Relaxed surfaces of Sc4CO3 (C2/m)

Miller indices refer to the conventional cell with roughly a = 10.6 Å, b = 3.2 Å, c = 5.5 Å, beta = 100.1°. A slab's termination, or an adsorbate's site, needn't be the most stable one. Unless it was free, the lattice is the bulk crystal's, which may come from another functional.

A (101) slab with Sc32O24 beyond the crystal's formula (2 C, 30 O and 40 Sc atoms), relaxed in r2SCAN:
72
Lattice="3.1874 0 0 0 25.4412 0 0 0 24.0315" pbc="T T F"
O 1.594 1.534 7.52
O 1.594 4.686 7.478
O 1.594 23.924 7.548
Sc 0 3.151 7.616
Sc 0 6.283 7.571
Sc 0 9.609 7.627
O 1.594 11.19 7.58
O 1.594 14.252 7.587
O 1.594 17.408 7.573
Sc 0 12.749 7.721
Sc 0 18.913 7.675
Sc 0 22.346 7.66
Sc 0 25.413 7.693
Sc 0 15.867 7.882
Sc 1.594 4.745 9.732
Sc 1.594 7.924 9.711
Sc 1.594 1.623 9.797
C 0 3.172 9.751
O 0 6.351 9.823
O 0 9.501 9.845
Sc 1.594 11.052 9.839
O 0 12.59 9.813
Sc 1.594 14.149 9.843
Sc 1.594 17.619 9.814
Sc 1.594 20.693 9.805
Sc 1.594 23.828 9.833
O 0 25.426 9.796
O 0 19.171 9.89
O 0 22.257 9.852
Sc 0 15.886 11.94
Sc 0 0.098 12.002
Sc 0 3.188 11.965
O 1.594 4.761 12.016
O 1.594 7.835 11.969
Sc 0 9.425 12.03
Sc 0 12.765 12
O 1.594 14.358 12.021
O 1.594 17.482 12.016
O 1.594 20.606 12.01
Sc 0 22.199 12.031
O 1.594 1.687 12.063
Sc 0 6.335 12.066
Sc 0 19.078 12.091
O 0 15.793 14.142
O 0 0.021 14.187
O 0 3.172 14.209
Sc 1.594 7.899 14.234
O 0 9.538 14.236
Sc 1.594 11.136 14.198
O 0 12.707 14.18
Sc 1.594 14.271 14.226
Sc 1.594 17.345 14.218
Sc 1.594 20.815 14.188
O 0 22.374 14.218
Sc 1.594 23.912 14.193
Sc 1.594 1.599 14.321
Sc 1.594 4.777 14.299
C 0 6.35 14.281
Sc 0 19.096 16.15
Sc 0 9.551 16.338
Sc 0 22.215 16.311
Sc 0 6.371 16.416
Sc 0 12.618 16.372
Sc 0 16.051 16.356
O 1.594 20.712 16.445
Sc 0 25.355 16.405
Sc 0 3.24 16.461
O 1.594 7.989 16.512
O 1.594 11.04 16.484
O 1.594 17.556 16.458
O 1.594 23.773 16.452
O 1.594 4.836 16.554

A (101) slab with Sc24O18 beyond the crystal's formula (4 C, 30 O and 40 Sc atoms), relaxed in r2SCAN:
74
Lattice="6.3747 0 0 0 12.7206 0 0 0 24.0315" pbc="T T F"
O 1.595 4.669 7.438
O 4.779 4.669 7.438
O 1.59 1.534 7.483
O 4.785 1.534 7.483
O 1.591 11.211 7.534
O 4.784 11.211 7.534
Sc 3.187 0.005 7.626
Sc 0 3.145 7.584
Sc 3.187 3.153 7.606
Sc 0 6.209 7.605
Sc 3.187 6.247 7.563
Sc 0 9.587 7.569
Sc 3.187 9.599 7.568
Sc 0 0.021 7.652
C 3.187 3.159 9.747
Sc 1.624 4.792 9.728
Sc 4.751 4.792 9.728
Sc 1.591 7.924 9.689
Sc 4.784 7.924 9.689
Sc 1.626 1.582 9.781
Sc 4.749 1.582 9.781
O 3.187 6.362 9.808
O 0 9.531 9.79
O 3.187 9.53 9.796
Sc 1.592 11.079 9.805
Sc 4.782 11.079 9.805
O 0 12.675 9.766
O 3.187 12.686 9.751
O 0 6.372 9.855
Sc 3.187 3.193 11.946
Sc 3.187 6.332 11.946
O 1.594 4.761 12.016
O 4.781 4.761 12.016
O 1.604 7.897 11.98
O 4.771 7.897 11.98
Sc 0 9.563 12.01
Sc 3.187 9.572 12.012
C 1.594 11.122 12.016
C 4.781 11.122 12.016
Sc 0 12.671 12.019
Sc 3.187 12.68 12.021
O 1.584 1.626 12.052
O 4.791 1.626 12.052
Sc 0 3.191 12.085
Sc 0 6.329 12.085
O 0 3.16 14.223
O 3.187 3.151 14.176
Sc 1.595 11.164 14.227
Sc 4.78 11.164 14.227
O 0 12.713 14.236
O 3.187 12.712 14.241
Sc 1.597 1.599 14.343
Sc 4.778 1.599 14.343
Sc 1.563 4.731 14.303
Sc 4.812 4.731 14.303
C 0 6.363 14.284
Sc 1.561 7.94 14.251
Sc 4.814 7.94 14.251
O 0 9.557 14.281
O 3.187 9.568 14.265
Sc 3.187 3.314 16.427
Sc 0 6.37 16.426
Sc 3.187 6.377 16.447
Sc 0 9.518 16.405
Sc 3.187 9.501 16.38
Sc 0 3.275 16.468
O 1.598 7.988 16.548
O 4.777 7.988 16.548
O 1.596 11.032 16.498
O 4.778 11.032 16.498
Sc 0 12.644 16.464
Sc 3.187 12.656 16.462
O 1.592 4.854 16.593
O 4.783 4.854 16.593

A (101) slab with Sc32O22 beyond the crystal's formula (4 C, 34 O and 48 Sc atoms), relaxed in r2SCAN:
86
Lattice="3.1874 0 0 0 25.4412 0 0 0 26.2857" pbc="T T F"
Sc 0 0.156 7.547
O 1.594 1.666 7.467
O 1.594 4.828 7.52
Sc 0 22.24 7.538
Sc 0 3.245 7.615
Sc 0 6.345 7.634
O 1.594 14.196 7.646
O 1.594 17.306 7.574
Sc 0 9.59 7.701
O 1.594 11.152 7.674
Sc 0 18.804 7.669
Sc 0 12.706 7.793
Sc 0 15.798 7.906
O 0 0.032 9.725
Sc 1.594 1.65 9.745
Sc 1.594 20.673 9.711
O 0 22.233 9.738
Sc 1.594 23.84 9.694
C 0 3.208 9.767
Sc 1.594 4.757 9.789
Sc 1.594 7.951 9.817
Sc 1.594 17.586 9.821
O 0 6.371 9.881
O 0 9.501 9.911
Sc 1.594 11.043 9.948
O 0 12.576 9.876
Sc 1.594 14.129 9.925
O 0 19.143 9.866
Sc 0 22.321 11.933
C 1.594 23.871 11.949
Sc 0 25.411 11.926
Sc 0 3.169 11.951
Sc 0 15.9 11.983
O 1.594 17.497 12.017
Sc 0 19.084 12.038
O 1.594 20.658 11.984
O 1.594 1.632 12.053
O 1.594 4.73 12.078
Sc 0 6.317 12.137
O 1.594 7.826 12.067
Sc 0 9.408 12.092
Sc 0 12.777 12.065
O 1.594 14.366 12.108
Sc 1.594 23.874 14.149
O 0 0.019 14.208
O 0 3.118 14.233
Sc 1.594 11.107 14.247
O 0 15.825 14.177
Sc 1.594 17.413 14.22
Sc 1.594 20.782 14.194
O 0 22.365 14.219
Sc 1.594 1.58 14.335
C 0 6.32 14.337
O 0 9.533 14.301
O 0 12.694 14.269
Sc 1.594 14.29 14.303
Sc 1.594 4.779 14.36
Sc 1.594 7.87 14.352
Sc 0 19.148 16.338
O 1.594 11.048 16.42
Sc 0 16.062 16.361
O 1.594 17.615 16.41
O 1.594 20.689 16.375
O 1.594 23.82 16.405
C 1.594 1.541 16.519
Sc 0 3.099 16.541
O 1.594 7.957 16.547
Sc 0 12.605 16.464
Sc 0 22.24 16.468
Sc 0 25.434 16.497
O 1.594 4.717 16.561
Sc 0 6.351 16.591
Sc 0 9.517 16.575
Sc 1.594 14.393 18.379
Sc 1.594 17.484 18.493
Sc 1.594 11.386 18.616
O 0 15.994 18.639
O 0 19.039 18.612
Sc 1.594 20.601 18.585
Sc 1.594 1.504 18.67
Sc 1.594 4.593 18.739
Sc 1.594 7.951 18.748
O 0 12.885 18.712
Sc 1.594 23.845 18.652
O 0 3.083 18.819
O 0 25.362 18.766

A (101) slab with Sc8O6 beyond the crystal's formula (8 C, 30 O and 40 Sc atoms), relaxed in r2SCAN:
78
Lattice="6.3747 0 0 0 12.7206 0 0 0 24.0315" pbc="T T F"
O 1.594 1.534 7.511
O 4.781 1.531 7.518
O 1.594 4.727 7.487
O 4.781 4.708 7.471
Sc 0.05 6.329 7.549
Sc 3.137 6.329 7.549
C 1.594 7.938 7.484
Sc 0.049 9.553 7.547
Sc 3.138 9.553 7.547
O 1.594 11.19 7.534
O 4.781 11.227 7.521
Sc 3.192 3.155 7.614
Sc 6.37 3.155 7.614
Sc 3.192 12.718 7.626
Sc 6.37 12.718 7.626
Sc 4.781 4.731 9.739
Sc 1.594 7.947 9.675
Sc 4.781 7.946 9.731
O 0.001 12.679 9.734
O 3.186 12.679 9.734
Sc 1.594 1.633 9.783
Sc 4.781 1.633 9.789
C 3.189 3.17 9.757
C 6.373 3.17 9.757
Sc 1.594 4.729 9.753
O 0.002 6.383 9.791
O 3.185 6.383 9.791
O 0.003 9.516 9.775
O 3.184 9.516 9.775
Sc 1.594 11.077 9.811
Sc 4.781 11.074 9.803
Sc 0.001 3.188 11.957
Sc 3.187 3.188 11.957
O 1.594 4.761 12.016
O 4.781 4.761 12.016
O 1.594 7.898 11.955
O 4.781 7.9 11.969
Sc 0 9.576 12.023
Sc 3.187 9.576 12.023
C 1.594 11.122 12.016
C 4.781 11.122 12.016
Sc 0 12.667 12.008
Sc 3.187 12.667 12.008
O 1.594 1.625 12.076
O 4.781 1.623 12.063
Sc 0.001 6.334 12.075
Sc 3.187 6.334 12.075
O 0.002 3.139 14.24
O 3.185 3.139 14.24
Sc 1.594 7.889 14.249
Sc 4.781 7.889 14.242
Sc 1.594 11.166 14.221
Sc 4.781 11.169 14.228
O 0.003 0.007 14.257
O 3.184 0.007 14.257
Sc 4.781 1.576 14.301
Sc 1.594 4.793 14.279
Sc 4.781 4.791 14.292
C 3.189 6.352 14.274
C 6.373 6.352 14.274
O 0.001 9.564 14.297
O 3.186 9.564 14.297
Sc 1.594 1.575 14.357
Sc 3.192 6.367 16.418
Sc 6.37 6.367 16.418
Sc 3.192 9.525 16.406
Sc 6.37 9.525 16.406
C 1.594 1.584 16.548
Sc 0.05 3.193 16.483
Sc 3.137 3.193 16.483
O 1.594 4.796 16.545
O 1.594 7.988 16.52
O 4.781 7.991 16.514
O 4.781 11.017 16.51
O 1.594 11.054 16.497
Sc 0.049 12.69 16.485
Sc 3.138 12.69 16.485
O 4.781 4.815 16.56

A (101) slab with Sc8O6 beyond the crystal's formula (3 C, 15 O and 20 Sc atoms), relaxed in r2SCAN:
38
Lattice="3.1874 0 0 0 12.7206 0 0 0 24.0315" pbc="T T F"
O 1.594 1.526 7.521
O 1.594 4.694 7.474
O 1.594 11.225 7.522
Sc 0 3.164 7.612
Sc 0 6.281 7.567
Sc 0 9.59 7.566
Sc 0 12.699 7.632
Sc 1.594 4.748 9.741
Sc 1.594 7.94 9.663
O 0 12.687 9.737
Sc 1.594 1.64 9.787
C 0 3.165 9.757
O 0 6.365 9.828
O 0 9.524 9.814
Sc 1.594 11.055 9.794
Sc 0 3.186 11.965
O 1.594 4.761 12.016
O 1.594 7.898 11.969
Sc 0 9.574 12.013
C 1.594 11.122 12.016
Sc 0 12.669 12.019
O 1.594 1.624 12.063
Sc 0 6.336 12.067
O 0 3.158 14.203
Sc 1.594 7.883 14.245
Sc 1.594 11.188 14.238
O 0 12.719 14.217
Sc 1.594 4.775 14.291
C 0 6.358 14.274
O 0 9.556 14.294
Sc 1.594 1.583 14.369
Sc 0 6.358 16.42
Sc 0 9.544 16.4
Sc 0 3.242 16.464
O 1.594 7.996 16.51
O 1.594 11.018 16.509
Sc 0 12.653 16.465
O 1.594 4.829 16.558

A (101) slab with Sc12O8 beyond the crystal's formula (8 C, 32 O and 44 Sc atoms), relaxed in r2SCAN:
84
Lattice="3.1874 0 0 0 25.4412 0 0 0 26.2857" pbc="T T F"
O 1.594 4.617 7.429
O 1.594 1.488 7.529
Sc 0 16.105 7.521
O 1.594 17.638 7.518
O 1.594 23.922 7.535
Sc 0 3.103 7.623
Sc 0 6.146 7.603
Sc 0 19.153 7.619
Sc 0 22.337 7.622
Sc 0 25.394 7.676
Sc 1.594 7.997 9.623
Sc 1.594 14.295 9.626
Sc 1.594 4.731 9.737
C 0 15.886 9.699
Sc 1.594 1.632 9.809
C 0 3.15 9.767
O 0 6.42 9.788
O 0 9.534 9.766
O 0 12.64 9.793
Sc 1.594 17.457 9.758
O 0 19.121 9.839
Sc 1.594 20.703 9.779
Sc 1.594 23.781 9.825
O 0 25.401 9.779
Sc 1.594 11.124 9.855
O 0 22.25 9.861
Sc 0 3.189 11.944
O 1.594 7.901 11.913
Sc 0 15.876 11.901
O 1.594 4.764 12.022
Sc 0 6.342 12.025
Sc 0 9.568 12.006
C 1.594 11.122 11.991
Sc 0 12.687 12.001
O 1.594 14.342 12.032
O 1.594 17.456 12.029
O 1.594 20.623 12.02
Sc 0 22.29 12.049
Sc 0 25.375 12.022
O 1.594 1.613 12.076
Sc 0 19.054 12.077
C 1.594 23.837 12.07
O 0 3.136 14.21
C 0 6.353 14.216
Sc 1.594 7.9 14.237
Sc 1.594 11.137 14.209
Sc 1.594 1.56 14.342
Sc 1.594 4.815 14.264
O 0 9.568 14.265
O 0 12.734 14.257
O 0 15.849 14.254
Sc 1.594 17.504 14.284
C 0 19.069 14.295
Sc 1.594 20.622 14.28
Sc 1.594 23.848 14.261
O 0 25.426 14.263
Sc 1.594 14.315 14.385
O 0 22.29 14.373
O 1.594 7.941 16.425
O 1.594 11.069 16.447
Sc 0 19.067 16.431
Sc 0 0.018 16.549
C 1.594 1.599 16.519
Sc 0 3.118 16.476
O 1.594 4.789 16.506
Sc 0 6.41 16.461
Sc 0 9.487 16.507
Sc 0 12.733 16.528
O 1.594 17.551 16.492
O 1.594 20.656 16.519
O 1.594 23.771 16.498
C 1.594 14.305 16.587
Sc 0 15.896 16.66
Sc 0 22.193 16.662
Sc 1.594 4.796 18.61
Sc 1.594 1.646 18.663
Sc 1.594 7.853 18.664
Sc 1.594 11.038 18.666
Sc 1.594 24.044 18.683
O 0 3.261 18.757
O 0 6.268 18.751
O 0 12.553 18.768
Sc 1.594 14.085 18.764
O 0 0.132 18.856

A (101) slab with Sc16O8 beyond the crystal's formula (6 C, 26 O and 40 Sc atoms), relaxed in r2SCAN:
72
Lattice="6.3747 0 0 0 12.7206 0 0 0 24.0315" pbc="T T F"
O 1.589 4.68 7.411
O 4.774 4.677 7.41
Sc 6.373 6.136 7.403
O 1.579 1.524 7.501
O 4.781 1.511 7.527
Sc 0.047 9.506 7.543
Sc 3.172 9.594 7.529
Sc 0.018 0.002 7.584
Sc 3.158 0.043 7.592
Sc 6.366 3.12 7.616
Sc 3.184 3.157 7.591
Sc 3.181 6.259 7.593
O 1.596 11.219 7.564
Sc 4.764 7.968 9.637
C 3.185 3.163 9.75
Sc 1.609 4.73 9.737
Sc 4.757 4.732 9.739
Sc 1.631 7.956 9.666
O 0.007 12.684 9.733
O 3.176 12.693 9.745
Sc 1.588 1.619 9.779
Sc 4.778 1.62 9.786
C 6.369 3.159 9.754
O 3.189 6.368 9.796
O 0.023 9.512 9.784
O 3.183 9.558 9.801
Sc 1.595 11.064 9.801
Sc 4.787 11.068 9.82
Sc 3.184 3.171 11.927
Sc 6.372 3.197 11.967
O 1.594 4.761 12.016
O 4.781 4.761 12.016
O 1.604 7.906 11.968
O 4.78 7.907 11.975
Sc 0.006 9.562 12.013
Sc 3.185 9.563 12.014
C 1.594 11.122 12.016
C 4.781 11.122 12.016
Sc 0.002 12.68 12.017
Sc 3.181 12.681 12.018
O 1.583 1.617 12.064
O 4.782 1.615 12.057
Sc 3.19 6.326 12.064
Sc 0.003 6.351 12.105
O 3.164 0.011 14.247
O 6.373 3.155 14.235
Sc 4.784 7.902 14.245
Sc 1.592 11.179 14.23
Sc 4.775 11.175 14.212
O 0.005 12.685 14.23
Sc 1.578 4.793 14.294
Sc 4.805 4.791 14.293
C 0.002 6.359 14.282
C 3.193 6.364 14.277
Sc 1.599 7.904 14.252
O 0.011 9.551 14.287
O 3.181 9.559 14.299
Sc 1.556 1.567 14.366
Sc 4.799 1.555 14.395
Sc 0.006 3.263 16.439
Sc 0.003 6.366 16.441
Sc 3.196 6.402 16.415
Sc 0.029 9.479 16.44
Sc 3.169 9.52 16.447
Sc 3.14 0.017 16.489
O 1.608 7.999 16.531
O 4.781 8.012 16.505
O 1.591 11.024 16.467
Sc 0.016 12.65 16.502
Sc 3.189 3.386 16.629
O 1.598 4.842 16.621
O 4.788 4.845 16.622

A (101) slab with Sc16O6 beyond the crystal's formula (8 C, 30 O and 48 Sc atoms), relaxed in r2SCAN:
86
Lattice="6.3747 0 0 0 12.7206 0 0 0 26.2857" pbc="T T F"
O 1.599 4.704 7.424
O 4.777 4.704 7.425
Sc 0.001 6.131 7.411
O 1.591 1.578 7.508
O 4.784 1.578 7.508
Sc 0 0.063 7.586
Sc 3.188 0.105 7.592
Sc 0 3.137 7.618
Sc 3.188 3.174 7.598
Sc 3.188 6.245 7.617
Sc 0 9.443 7.569
Sc 3.187 9.525 7.554
Sc 1.623 7.955 9.656
Sc 4.752 7.956 9.658
Sc 1.589 11.068 9.748
Sc 4.786 11.067 9.744
O 0.001 12.712 9.748
O 3.187 0.002 9.761
Sc 1.597 1.626 9.78
Sc 4.779 1.626 9.78
C 0 3.175 9.766
C 3.188 3.174 9.764
Sc 1.616 4.73 9.755
Sc 4.76 4.731 9.754
O 3.188 6.356 9.82
O 0.001 9.469 9.782
O 3.187 9.527 9.8
Sc 6.374 3.194 11.945
Sc 3.189 3.185 11.959
O 1.601 7.903 11.989
O 4.775 7.906 11.994
Sc 0.005 9.55 11.976
Sc 3.182 9.553 11.98
C 1.591 11.112 12.004
C 4.784 11.113 12.003
Sc 0.005 12.658 11.969
Sc 3.183 12.657 11.969
O 1.593 1.621 12.062
O 4.782 1.621 12.064
O 1.598 4.756 12.054
O 4.777 4.756 12.056
Sc 3.19 6.349 12.078
Sc 0 6.358 12.133
O 3.188 3.129 14.223
O 6.373 3.129 14.221
Sc 1.591 11.121 14.208
Sc 4.781 11.112 14.153
O 0.004 12.714 14.23
O 3.183 12.713 14.232
Sc 1.592 1.564 14.327
Sc 4.782 1.555 14.341
Sc 1.598 4.813 14.317
Sc 4.776 4.812 14.317
C 3.19 6.358 14.281
C 6.372 6.357 14.283
Sc 1.599 7.917 14.306
Sc 4.776 7.92 14.309
O 0.006 9.564 14.292
O 3.18 9.567 14.297
Sc 0.021 0.018 16.531
Sc 3.165 0.019 16.531
C 1.593 1.575 16.522
C 4.781 1.574 16.52
Sc 0.002 3.123 16.506
Sc 3.184 3.124 16.506
O 1.594 4.747 16.525
O 4.78 4.758 16.537
Sc 3.192 6.402 16.538
Sc 6.37 6.403 16.542
O 1.594 7.943 16.485
O 4.78 8 16.504
O 1.593 11.114 16.465
Sc 0.029 9.513 16.627
Sc 3.158 9.515 16.63
Sc 1.593 1.575 18.688
Sc 4.781 1.612 18.667
Sc 1.593 4.645 18.694
Sc 4.781 4.686 18.7
Sc 1.594 7.945 18.732
Sc 4.781 8.026 18.717
Sc 1.593 11.224 18.669
O 3.19 3.171 18.778
O 6.371 3.171 18.778
O 0.004 0.045 18.861
O 3.182 0.045 18.861
Sc 4.78 11.339 18.875

A (101) slab with Sc8O2 beyond the crystal's formula (4 C, 14 O and 24 Sc atoms), relaxed in r2SCAN:
42
Lattice="3.1874 0 0 0 12.7206 0 0 0 26.2857" pbc="T T F"
O 1.594 4.671 7.384
O 1.594 1.557 7.502
Sc 0 6.155 7.466
Sc 0 0.077 7.588
Sc 0 3.139 7.594
Sc 0 9.475 7.561
Sc 1.594 7.971 9.636
Sc 1.594 4.709 9.743
O 0 12.704 9.747
Sc 1.594 1.615 9.776
C 0 3.163 9.755
O 0 9.525 9.787
Sc 1.594 11.065 9.761
Sc 0 3.186 11.948
O 1.594 4.752 12.049
O 1.594 7.91 11.989
Sc 0 9.543 11.978
C 1.594 11.113 12.009
Sc 0 12.661 11.972
O 1.594 1.618 12.065
Sc 0 6.358 12.117
O 0 3.131 14.221
Sc 1.594 11.112 14.169
O 0 12.718 14.236
Sc 1.594 1.563 14.338
Sc 1.594 4.809 14.314
C 0 6.357 14.277
Sc 1.594 7.927 14.307
O 0 9.56 14.297
Sc 0 0.04 16.543
C 1.594 1.586 16.53
Sc 0 3.134 16.509
O 1.594 4.766 16.539
Sc 0 6.405 16.525
O 1.594 7.945 16.499
Sc 0 9.499 16.65
Sc 1.594 1.61 18.692
Sc 1.594 4.672 18.698
Sc 1.594 7.995 18.724
O 0 3.192 18.784
Sc 1.594 11.315 18.82
O 0 0.079 18.902

A (101) slab with Sc8O4 beyond the crystal's formula (3 C, 13 O and 20 Sc atoms), relaxed in r2SCAN:
36
Lattice="3.1874 0 0 0 12.7206 0 0 0 24.0315" pbc="T T F"
O 1.594 1.578 7.523
O 1.594 4.715 7.496
Sc 0 0.09 7.588
Sc 0 3.167 7.625
Sc 0 6.236 7.584
Sc 0 9.525 7.553
Sc 1.594 7.96 9.645
Sc 1.594 1.621 9.797
C 0 3.168 9.777
Sc 1.594 4.731 9.765
O 0 6.353 9.82
O 0 9.511 9.796
Sc 1.594 11.081 9.796
O 0 12.717 9.766
O 1.594 7.898 11.949
Sc 0 3.179 11.977
O 1.594 4.761 12.016
Sc 0 9.568 12.012
C 1.594 11.122 12.016
Sc 0 12.675 12.02
O 1.594 1.624 12.083
Sc 0 6.344 12.054
O 0 0.011 14.236
O 0 3.17 14.211
Sc 1.594 7.902 14.234
Sc 1.594 11.162 14.236
Sc 1.594 4.791 14.266
C 0 6.354 14.254
O 0 9.526 14.265
Sc 1.594 1.563 14.387
Sc 0 3.286 16.447
Sc 0 6.355 16.406
Sc 0 9.432 16.443
O 1.594 4.808 16.536
O 1.594 7.944 16.509
Sc 0 12.718 16.478

A (101) slab with Sc10O2 beyond the crystal's formula (8 C, 26 O and 42 Sc atoms), relaxed in r2SCAN:
76
Lattice="3.1874 0 0 0 25.4412 0 0 0 26.2857" pbc="T T F"
O 1.594 1.613 7.502
Sc 0 3.145 7.544
Sc 0 15.739 7.482
Sc 0 19.028 7.545
Sc 0 22.324 7.511
Sc 0 0.105 7.567
Sc 1.594 20.667 9.55
O 0 0.055 9.726
Sc 1.594 1.707 9.743
C 0 3.272 9.731
Sc 1.594 4.848 9.712
Sc 1.594 14.199 9.741
C 0 15.762 9.673
Sc 1.594 17.373 9.657
O 0 19.062 9.727
O 0 22.246 9.712
Sc 1.594 23.846 9.695
O 0 9.486 9.888
O 0 12.559 9.899
O 0 6.526 9.967
Sc 1.594 7.991 9.994
Sc 1.594 11.065 9.997
O 1.594 20.619 11.833
Sc 0 3.209 11.932
Sc 0 15.859 11.881
O 1.594 17.444 11.919
Sc 0 19.047 11.925
Sc 0 22.3 11.885
C 1.594 23.861 11.926
Sc 0 25.417 11.918
O 1.594 1.655 12.044
O 1.594 4.771 12.057
O 1.594 7.906 12.088
C 1.594 11.11 12.137
Sc 0 12.661 12.117
O 1.594 14.317 12.065
Sc 0 6.32 12.187
Sc 0 9.573 12.197
C 0 19.081 14.148
Sc 1.594 20.618 14.088
Sc 1.594 23.871 14.098
O 0 3.095 14.242
O 0 15.874 14.221
Sc 1.594 17.529 14.169
O 0 22.284 14.198
O 0 25.42 14.228
Sc 1.594 1.54 14.353
Sc 1.594 4.774 14.367
C 0 6.33 14.36
Sc 1.594 7.891 14.401
Sc 1.594 11.144 14.36
O 0 12.747 14.367
Sc 1.594 14.331 14.405
O 0 9.571 14.452
Sc 0 19.125 16.289
Sc 0 22.2 16.292
O 1.594 23.664 16.319
O 1.594 17.632 16.387
O 1.594 20.704 16.398
Sc 0 3.042 16.543
Sc 0 15.992 16.545
C 1.594 1.477 16.555
O 1.594 4.694 16.559
Sc 0 6.345 16.591
O 1.594 7.944 16.574
O 1.594 11.128 16.559
Sc 0 12.817 16.629
C 1.594 14.429 16.613
Sc 0 25.342 16.574
Sc 0 9.524 16.736
Sc 1.594 1.604 18.742
Sc 1.594 4.644 18.719
Sc 1.594 11.162 18.74
O 0 3.136 18.784
Sc 1.594 7.867 18.775
Sc 1.594 14.451 18.803

A (101) slab with Sc16O4 beyond the crystal's formula (8 C, 28 O and 48 Sc atoms), relaxed in r2SCAN:
84
Lattice="6.3747 0 0 0 12.7206 0 0 0 26.2857" pbc="T T F"
Sc 6.364 0.161 7.427
O 1.584 1.614 7.448
O 4.777 1.606 7.443
O 1.588 4.742 7.51
Sc 3.179 0.054 7.623
Sc 3.15 3.114 7.555
Sc 0.024 3.154 7.59
Sc 3.181 6.234 7.574
Sc 0.007 6.281 7.562
Sc 3.193 9.524 7.55
Sc 0.008 9.62 7.596
Sc 4.785 7.929 9.616
C 3.184 3.17 9.747
Sc 1.592 4.72 9.749
Sc 1.595 7.965 9.667
Sc 1.635 11.062 9.724
Sc 4.745 11.064 9.727
Sc 1.613 1.613 9.755
Sc 4.754 1.63 9.751
C 6.372 3.168 9.756
Sc 4.778 4.758 9.787
O 0.035 6.38 9.833
O 3.152 6.361 9.841
O 3.199 9.456 9.817
O 6.371 9.502 9.793
O 3.19 12.716 9.761
Sc 0.008 3.158 11.932
Sc 3.176 3.165 11.946
O 1.593 4.756 12.029
O 4.781 4.765 12.037
O 1.592 7.909 11.975
O 4.785 7.897 11.974
Sc 3.191 9.565 11.988
Sc 6.373 9.576 11.976
C 1.593 11.117 12.017
C 4.784 11.12 12.018
Sc 3.187 12.658 11.968
O 1.601 1.611 12.078
O 4.771 1.628 12.072
Sc 0.011 6.36 12.069
Sc 3.177 6.363 12.069
Sc 0.001 12.681 12.07
O 0.01 3.121 14.214
O 3.18 3.138 14.208
Sc 4.78 4.789 14.216
Sc 1.604 11.107 14.217
Sc 4.77 11.11 14.217
O 0 12.705 14.249
Sc 1.605 1.584 14.339
Sc 1.594 4.812 14.318
C 6.372 6.35 14.268
C 3.188 6.353 14.268
Sc 1.59 7.905 14.298
Sc 4.783 7.894 14.31
O 3.189 9.561 14.311
O 6.371 9.573 14.311
O 3.188 12.714 14.257
Sc 4.773 1.591 14.353
O 1.629 11.109 16.445
Sc 3.189 0.029 16.537
C 1.597 1.579 16.539
C 4.784 1.581 16.53
Sc 0.027 3.12 16.534
Sc 3.168 3.136 16.531
O 1.591 4.753 16.525
O 1.582 8.013 16.469
O 4.785 7.968 16.492
O 4.747 11.09 16.453
Sc 0.003 12.711 16.498
Sc 0.036 6.406 16.559
Sc 3.146 6.408 16.562
Sc 3.186 9.505 16.619
Sc 6.371 9.541 16.669
Sc 1.631 1.635 18.73
Sc 4.757 1.595 18.696
Sc 1.602 4.696 18.663
Sc 4.773 7.85 18.69
Sc 1.589 7.946 18.735
Sc 1.6 11.236 18.712
Sc 4.774 11.189 18.724
O 3.193 0.008 18.776
O 0.004 3.143 18.843
O 3.197 3.135 18.838
Sc 4.792 4.588 18.859

A (101) slab (5 C, 15 O and 20 Sc atoms), relaxed in r2SCAN:
40
Lattice="3.1874 0 0 0 12.7206 0 0 0 24.0315" pbc="T T F"
O 1.594 1.531 7.536
O 1.594 4.704 7.499
Sc 0 6.387 7.539
C 1.594 7.947 7.504
Sc 0 9.491 7.515
Sc 0 0.013 7.6
Sc 0 3.15 7.621
O 1.594 11.218 7.564
O 0 6.392 9.746
Sc 1.594 7.955 9.69
O 0 9.525 9.717
O 0 12.675 9.716
Sc 1.594 1.624 9.801
C 0 3.167 9.763
Sc 1.594 4.707 9.756
Sc 1.594 11.105 9.825
O 1.594 7.896 11.936
Sc 0 3.189 11.959
O 1.594 4.761 12.016
Sc 0 9.576 12.027
C 1.594 11.122 12.016
Sc 0 12.667 12.005
O 1.594 1.626 12.096
Sc 0 6.333 12.073
Sc 1.594 7.899 14.231
Sc 1.594 11.138 14.206
Sc 1.594 1.567 14.341
O 0 3.131 14.286
Sc 1.594 4.816 14.276
C 0 6.356 14.269
O 0 9.568 14.316
O 0 12.718 14.314
Sc 0 6.372 16.41
Sc 0 9.509 16.431
Sc 0 0.032 16.517
C 1.594 1.576 16.527
Sc 0 3.135 16.493
O 1.594 4.819 16.533
O 1.594 7.992 16.496
O 1.594 11.025 16.467
